Relaxed structures: P-421c Pd4Se(001) on R-3m BaTiF6(10-10)

2 cells of Pd4Se(001) on 1 of BaTiF6(10-10), with [110] along [0001]; the film is strained by −1.2% and −3.4% in the plane and +3.8% along its normal. The learned potential PET-MAD placed the film on the substrate, for up to three pairs of terminations. DFT then relaxed up to 6 Å on each side of the interface, with the rest of the substrate held and the rest of the film rigid, and the same atoms of each slab alone.

The interface (9 Ba, 54 F, 40 Pd, 10 Se and 9 Ti atoms), relaxed in r2SCAN+rVV10:
122
Lattice="7.1765 0 0 0 7.3458 0 0 0 48" pbc="T T F"
F 4.718 0.002 6.518
F 7.165 1.252 7.174
F 0.005 6.113 7.175
Ti 6.004 0.004 7.844
Ba 2.388 0.004 8.127
F 4.875 1.337 8.661
F 7.14 3.68 8.685
F 4.883 6.009 8.662
F 2.309 2.408 9.214
F 2.312 4.944 9.217
F 7.057 0.005 9.441
Ti 1.176 3.676 10.038
Ba 4.8 3.675 10.097
F 2.444 0.002 10.762
F 0.134 2.379 10.877
F 0.132 4.972 10.877
F 4.696 1.285 11.486
F 2.383 3.676 11.493
F 4.697 6.062 11.486
Ba 7.161 0.002 12.179
Ti 3.585 0 12.26
F 4.849 3.673 12.869
F 2.457 1.294 12.989
F 2.457 6.052 12.989
F 7.111 2.379 13.616
F 7.111 4.967 13.616
F 4.719 0 13.736
Ba 2.392 3.673 14.363
Ti 5.981 3.673 14.363
F 0.065 0 14.989
F 4.849 2.379 15.11
F 4.849 4.967 15.11
F 2.327 1.294 15.736
F 2.327 6.052 15.736
F 7.111 3.673 15.857
Ti 1.196 0 16.483
Ba 4.784 0 16.483
F 2.457 3.673 17.11
F 0.065 1.294 17.23
F 0.065 6.052 17.23
F 4.719 2.379 17.857
F 4.719 4.967 17.857
F 2.327 0 17.977
Ba 0 3.673 18.604
Ti 3.588 3.673 18.604
F 4.849 0 19.23
F 2.457 2.379 19.351
F 2.457 4.967 19.351
F 7.111 1.294 19.977
F 7.111 6.052 19.977
F 4.719 3.673 20.098
Ti 5.979 0.004 20.714
Ba 2.388 7.336 20.726
F 4.854 1.298 21.455
F 0.049 3.652 21.517
F 4.843 6.061 21.462
F 2.298 2.345 22.127
F 2.291 4.944 22.103
F 7.092 7.338 22.229
Ba 4.813 3.692 22.802
Ti 1.265 3.646 22.974
F 2.47 7.3 23.46
F 0.154 2.368 23.803
F 0.137 4.923 23.796
F 4.681 1.371 24.167
F 4.748 6.041 24.219
F 2.517 3.678 24.305
Ti 3.615 0.031 24.943
Ba 0.06 7.304 24.94
F 2.403 1.247 25.704
F 2.542 6.077 25.766
F 4.866 0.098 26.323
Pd 2.015 2.142 27.818
Pd 2.708 5.05 27.837
Pd 6.539 1.612 27.998
Pd 5.388 5.603 27.979
Pd 0.98 6.869 28.787
Pd 3.687 0.333 28.928
Pd 4.551 3.135 28.901
Pd 0.149 4.065 28.922
Se 2.35 3.59 29.683
Se 5.944 7.268 29.651
Pd 1.827 1.376 30.694
Pd 6.383 2.153 30.745
Pd 5.434 5.043 30.731
Pd 2.78 5.806 30.714
Pd 4.511 0.391 31.782
Pd 3.712 3.107 31.799
Pd 0.923 4.073 31.806
Pd 0.129 6.799 31.769
Se 5.904 3.603 32.725
Se 2.318 7.273 32.708
Pd 6.386 1.384 33.63
Pd 1.844 2.142 33.628
Pd 2.798 5.057 33.63
Pd 5.433 5.815 33.628
Pd 3.732 0.415 34.744
Pd 4.493 3.108 34.746
Pd 0.144 4.088 34.744
Pd 0.905 6.781 34.746
Se 2.318 3.602 35.663
Se 5.907 7.275 35.663
Pd 1.842 1.378 36.566
Pd 6.389 2.15 36.566
Pd 5.43 5.051 36.566
Pd 2.801 5.823 36.566
Pd 4.52 0.415 37.666
Pd 3.708 3.112 37.662
Pd 0.932 4.088 37.666
Pd 0.12 6.785 37.662
Se 5.908 3.605 38.563
Se 2.32 7.278 38.563
Pd 6.381 1.418 39.572
Pd 1.855 2.114 39.584
Pd 2.792 5.091 39.572
Pd 5.443 5.787 39.584
Pd 3.787 0.445 40.49
Pd 4.446 3.088 40.486
Pd 0.199 4.117 40.49
Pd 0.858 6.761 40.486
Se 2.325 3.611 41.511
Se 5.913 7.283 41.511

The strained slab of P-421c Pd4Se(001) alone (40 Pd and 10 Se atoms), relaxed in r2SCAN+rVV10:
50
Lattice="7.1765 0 0 0 7.3458 0 0 0 26.88" pbc="T T F"
Pd 6.379 1.484 6.618
Pd 1.858 2.028 6.617
Pd 2.791 5.157 6.618
Pd 5.446 5.701 6.617
Pd 3.7 0.333 7.55
Pd 4.537 3.18 7.549
Pd 0.111 4.006 7.55
Pd 0.949 6.853 7.549
Se 2.324 3.592 8.367
Se 5.912 7.265 8.367
Pd 1.852 1.363 9.404
Pd 6.385 2.148 9.403
Pd 5.441 5.036 9.404
Pd 2.796 5.821 9.403
Pd 4.518 0.4 10.477
Pd 3.719 3.112 10.476
Pd 0.93 4.073 10.477
Pd 0.131 6.785 10.476
Se 5.912 3.59 11.401
Se 2.324 7.263 11.401
Pd 6.391 1.375 12.317
Pd 1.849 2.134 12.315
Pd 2.802 5.048 12.317
Pd 5.438 5.807 12.315
Pd 3.737 0.407 13.431
Pd 4.498 3.1 13.432
Pd 0.149 4.08 13.431
Pd 0.909 6.773 13.432
Se 2.323 3.594 14.35
Se 5.912 7.266 14.35
Pd 1.847 1.369 15.253
Pd 6.394 2.141 15.253
Pd 5.435 5.042 15.253
Pd 2.806 5.814 15.253
Pd 3.713 3.104 16.349
Pd 0.125 6.777 16.349
Pd 4.525 0.407 16.353
Pd 0.936 4.08 16.353
Se 5.913 3.597 17.25
Se 2.325 7.27 17.25
Pd 6.385 1.41 18.259
Pd 1.859 2.105 18.271
Pd 2.797 5.083 18.259
Pd 5.448 5.778 18.271
Pd 3.792 0.436 19.177
Pd 4.451 3.079 19.173
Pd 0.204 4.109 19.177
Pd 0.863 6.752 19.173
Se 2.329 3.602 20.198
Se 5.918 7.275 20.198

The interface (9 Ba, 54 F, 40 Pd, 10 Se and 9 Ti atoms), relaxed in r2SCAN+rVV10:
122
Lattice="7.1765 0 0 0 7.3458 0 0 0 48" pbc="T T F"
F 4.718 0.002 6.646
F 7.165 1.252 7.302
F 0.005 6.113 7.303
Ti 6.004 0.004 7.972
Ba 2.388 0.004 8.255
F 4.875 1.337 8.79
F 7.14 3.68 8.813
F 4.883 6.009 8.79
F 2.309 2.408 9.342
F 2.312 4.944 9.345
F 7.057 0.005 9.569
Ti 1.176 3.676 10.166
Ba 4.8 3.675 10.225
F 2.444 0.002 10.891
F 0.134 2.379 11.006
F 0.132 4.972 11.006
F 4.696 1.285 11.615
F 2.383 3.676 11.622
F 4.697 6.062 11.615
Ba 7.161 0.002 12.307
Ti 3.585 0 12.388
F 4.849 3.673 12.997
F 2.457 1.294 13.117
F 2.457 6.052 13.117
F 7.111 2.379 13.744
F 7.111 4.967 13.744
F 4.719 0 13.864
Ba 2.392 3.673 14.491
Ti 5.981 3.673 14.491
F 0.065 0 15.118
F 4.849 2.379 15.238
F 4.849 4.967 15.238
F 2.327 1.294 15.865
F 2.327 6.052 15.865
F 7.111 3.673 15.985
Ti 1.196 0 16.612
Ba 4.784 0 16.612
F 2.457 3.673 17.238
F 0.065 1.294 17.359
F 0.065 6.052 17.359
F 4.719 2.379 17.985
F 4.719 4.967 17.985
F 2.327 0 18.105
Ba 0 3.673 18.732
Ti 3.588 3.673 18.732
F 4.849 0 19.359
F 2.457 2.379 19.479
F 2.457 4.967 19.479
F 7.111 1.294 20.106
F 7.111 6.052 20.106
F 4.719 3.673 20.226
Ti 5.981 0.004 20.84
Ba 2.393 7.325 20.857
F 4.856 1.293 21.587
F 0.039 3.631 21.61
F 4.876 6.063 21.631
F 2.299 4.88 22.154
F 7.123 0.019 22.332
F 2.273 2.291 22.308
Ba 4.802 3.659 22.97
Ti 1.244 3.646 23.073
F 2.513 7.168 23.534
F 0.115 4.949 23.846
F 0.09 2.41 23.918
F 4.712 1.25 24.347
F 2.477 3.736 24.422
F 4.728 5.952 24.51
Ba 7.17 7.319 24.991
Ti 3.525 7.314 25.11
F 2.342 1.272 25.64
F 2.352 6.084 25.887
F 4.591 0.095 26.626
Pd 2.401 4.503 27.766
Pd 6.324 0.632 28.06
Se 4.728 4.443 28.408
Pd 6.987 5.313 28.411
Pd 3.583 2 28.497
Se 1.416 0.892 28.621
Pd 1.209 3.12 29.736
Pd 5.794 2.688 29.796
Pd 1.985 6.177 29.836
Pd 4.659 6.678 29.783
Pd 3.712 4.138 30.721
Pd 0.12 0.546 30.786
Pd 2.896 1.341 31.009
Pd 6.536 5.143 31.064
Se 5.109 0.894 31.711
Se 1.559 4.556 31.776
Pd 0.944 2.369 32.731
Pd 5.47 3.123 32.695
Pd 4.525 6.046 32.726
Pd 1.889 6.786 32.725
Pd 6.469 0.381 33.81
Pd 3.639 1.371 33.813
Pd 2.881 4.054 33.81
Pd 0.05 5.044 33.813
Se 1.466 0.873 34.729
Se 5.054 4.546 34.729
Pd 5.532 2.331 35.642
Pd 0.99 3.09 35.64
Pd 1.943 6.004 35.642
Pd 4.578 6.763 35.64
Pd 0.003 0.447 36.743
Pd 2.999 1.421 36.681
Pd 3.592 4.12 36.743
Pd 6.588 5.094 36.681
Se 4.993 0.69 37.922
Se 1.405 4.363 37.922
Pd 5.793 2.923 38.246
Pd 2.204 6.596 38.246
Pd 1.228 2.09 38.633
Pd 4.816 5.763 38.633
Pd 3.519 3.586 39.544
Pd 7.107 7.259 39.544
Pd 3.468 0.916 39.982
Pd 7.056 4.589 39.982
Pd 6.031 1.991 40.821
Pd 2.443 5.664 40.821
Pd 1.547 2.845 41.208
Pd 5.135 6.518 41.208
Se 1.407 0.433 41.381
Se 4.995 4.106 41.381

The strained slab of P-421c Pd4Se(001) alone (40 Pd and 10 Se atoms), relaxed in r2SCAN+rVV10:
50
Lattice="7.1765 0 0 0 7.3458 0 0 0 26.88" pbc="T T F"
Se 5.22 4.807 6.702
Se 1.601 1.004 6.774
Pd 6.392 1.192 7.081
Pd 2.836 4.776 7.081
Pd 3.735 2.005 7.436
Pd 0.195 5.691 7.435
Pd 1.22 3.008 8.275
Pd 4.865 6.712 8.274
Pd 5.761 3.342 8.523
Pd 2.233 6.925 8.593
Pd 0.093 0.807 9.606
Pd 3.665 4.53 9.614
Pd 2.91 1.811 10.005
Pd 6.505 5.48 10.014
Se 5.028 0.793 10.425
Se 1.428 4.437 10.416
Pd 5.364 3.105 11.37
Pd 1.778 6.761 11.401
Pd 0.803 2.409 11.646
Pd 4.402 6.092 11.649
Pd 6.418 0.324 12.605
Pd 3.587 1.314 12.608
Pd 2.83 3.997 12.605
Pd 7.176 4.987 12.608
Se 1.415 0.816 13.524
Se 5.003 4.489 13.524
Pd 5.48 2.274 14.437
Pd 0.938 3.033 14.434
Pd 1.892 5.947 14.437
Pd 4.527 6.706 14.434
Pd 7.128 0.39 15.538
Pd 2.948 1.364 15.476
Pd 3.54 4.063 15.538
Pd 6.536 5.037 15.476
Se 4.941 0.633 16.717
Se 1.353 4.306 16.717
Pd 5.741 2.867 17.04
Pd 2.153 6.54 17.04
Pd 1.176 2.033 17.428
Pd 4.765 5.706 17.428
Pd 3.467 3.529 18.339
Pd 7.056 7.202 18.339
Pd 3.416 0.86 18.777
Pd 7.005 4.533 18.777
Pd 5.979 1.934 19.616
Pd 2.391 5.607 19.616
Pd 1.495 2.789 20.002
Pd 5.083 6.462 20.002
Se 1.356 0.376 20.176
Se 4.944 4.049 20.176

The interface (9 Ba, 54 F, 40 Pd, 10 Se and 9 Ti atoms), relaxed in r2SCAN+rVV10:
122
Lattice="7.1765 0 0 0 7.3458 0 0 0 48" pbc="T T F"
F 4.718 0.002 6.666
F 7.165 1.252 7.322
F 0.005 6.113 7.323
Ti 6.004 0.004 7.992
Ba 2.388 0.004 8.275
F 4.875 1.337 8.81
F 7.14 3.68 8.833
F 4.883 6.009 8.811
F 2.309 2.408 9.363
F 2.312 4.944 9.365
F 7.057 0.005 9.59
Ti 1.176 3.676 10.186
Ba 4.8 3.675 10.246
F 2.444 0.002 10.911
F 0.134 2.379 11.026
F 0.132 4.972 11.026
F 4.696 1.285 11.635
F 2.383 3.676 11.642
F 4.697 6.062 11.635
Ba 7.161 0.002 12.327
Ti 3.585 0 12.408
F 4.849 3.673 13.017
F 2.457 1.294 13.138
F 2.457 6.052 13.138
F 7.111 2.379 13.764
F 7.111 4.967 13.764
F 4.719 0 13.884
Ba 2.392 3.673 14.511
Ti 5.981 3.673 14.511
F 0.065 0 15.138
F 4.849 2.379 15.258
F 4.849 4.967 15.258
F 2.327 1.294 15.885
F 2.327 6.052 15.885
F 7.111 3.673 16.005
Ti 1.196 0 16.632
Ba 4.784 0 16.632
F 2.457 3.673 17.259
F 0.065 1.294 17.379
F 0.065 6.052 17.379
F 4.719 2.379 18.006
F 4.719 4.967 18.006
F 2.327 0 18.126
Ba 0 3.673 18.752
Ti 3.588 3.673 18.752
F 4.849 0 19.379
F 2.457 2.379 19.499
F 2.457 4.967 19.499
F 7.111 1.294 20.126
F 7.111 6.052 20.126
F 4.719 3.673 20.246
Ti 5.981 0.008 20.856
Ba 2.398 7.325 20.902
F 4.854 1.303 21.582
F 0.029 3.615 21.63
F 4.877 6.069 21.649
F 2.281 4.872 22.133
F 7.127 0.032 22.347
F 2.273 2.284 22.366
Ba 4.793 3.672 23.002
Ti 1.239 3.658 23.091
F 2.511 7.116 23.608
F 0.093 4.963 23.842
F 0.098 2.425 23.958
F 4.733 1.257 24.284
F 2.464 3.83 24.429
F 4.732 5.972 24.514
Ba 7.158 7.327 24.986
Ti 3.566 0.011 25.157
F 2.423 1.365 25.595
F 2.438 6.212 26.066
F 4.788 0.178 26.563
Se 5.197 4.428 27.826
Se 0.853 0.96 28.083
Pd 1.117 3.289 28.654
Pd 5.76 2.248 28.815
Pd 1.871 6.083 28.82
Pd 4.543 6.655 28.898
Pd 2.794 1.37 29.66
Pd 3.704 4.014 29.701
Pd 6.501 4.926 29.814
Pd 7.089 0.212 30.142
Se 4.859 0.952 30.762
Se 1.56 4.599 30.756
Pd 1.004 2.356 31.613
Pd 5.521 3.129 31.691
Pd 4.617 6.015 31.656
Pd 2.016 6.816 31.718
Pd 0.05 5.101 32.736
Pd 6.43 0.453 32.838
Pd 3.629 1.463 32.823
Pd 2.856 4.098 32.79
Se 1.445 0.948 33.701
Se 5.033 4.62 33.701
Pd 5.51 2.406 34.614
Pd 0.969 3.164 34.611
Pd 1.922 6.079 34.614
Pd 4.557 6.837 34.611
Pd 0.029 0.458 35.729
Pd 2.857 1.437 35.728
Pd 3.617 4.13 35.729
Pd 6.445 5.11 35.728
Se 5.031 0.949 36.631
Se 1.443 4.622 36.631
Pd 0.978 2.392 37.542
Pd 5.502 3.178 37.54
Pd 4.566 6.065 37.542
Pd 1.913 6.851 37.54
Pd 6.431 0.474 38.627
Pd 3.633 1.426 38.628
Pd 2.843 4.147 38.627
Pd 0.045 5.099 38.628
Se 1.446 0.944 39.628
Se 5.034 4.616 39.628
Pd 5.48 2.387 40.486
Pd 0.998 3.173 40.483
Pd 1.892 6.06 40.486
Pd 4.586 6.846 40.483
Pd 7.05 0.45 41.374
Pd 3.019 1.435 41.376
Pd 3.462 4.123 41.374
Pd 6.607 5.108 41.376

The strained slab of P-421c Pd4Se(001) alone (40 Pd and 10 Se atoms), relaxed in r2SCAN+rVV10:
50
Lattice="7.1765 0 0 0 7.3458 0 0 0 26.88" pbc="T T F"
Se 1.399 0.978 6.709
Se 4.98 4.652 6.709
Pd 5.469 2.441 7.683
Pd 0.894 3.187 7.682
Pd 1.881 6.112 7.682
Pd 4.482 6.861 7.682
Pd 7.154 0.482 8.641
Pd 3.565 4.155 8.643
Pd 6.387 5.147 8.648
Pd 2.8 1.474 8.651
Se 4.979 0.975 9.602
Se 1.389 4.648 9.602
Pd 0.899 2.409 10.515
Pd 5.461 3.216 10.514
Pd 4.488 6.082 10.515
Pd 1.873 6.888 10.513
Pd 6.373 0.466 11.612
Pd 3.577 1.483 11.61
Pd 2.785 4.139 11.611
Pd 7.165 5.157 11.611
Se 1.387 0.973 12.528
Se 4.975 4.646 12.528
Pd 5.452 2.431 13.441
Pd 0.911 3.19 13.438
Pd 1.864 6.104 13.441
Pd 4.499 6.863 13.438
Pd 7.147 0.483 14.556
Pd 2.798 1.463 14.555
Pd 3.559 4.156 14.556
Pd 6.387 5.136 14.555
Se 4.973 0.974 15.457
Se 1.385 4.647 15.457
Pd 0.919 2.418 16.369
Pd 5.444 3.203 16.366
Pd 4.508 6.09 16.369
Pd 1.855 6.876 16.366
Pd 6.373 0.499 17.454
Pd 3.575 1.452 17.455
Pd 2.785 4.172 17.454
Pd 7.163 5.125 17.455
Se 1.387 0.969 18.455
Se 4.976 4.642 18.455
Pd 5.422 2.413 19.312
Pd 0.94 3.198 19.31
Pd 1.834 6.085 19.312
Pd 4.528 6.871 19.31
Pd 6.992 0.475 20.201
Pd 2.961 1.46 20.202
Pd 3.403 4.148 20.201
Pd 6.549 5.133 20.202
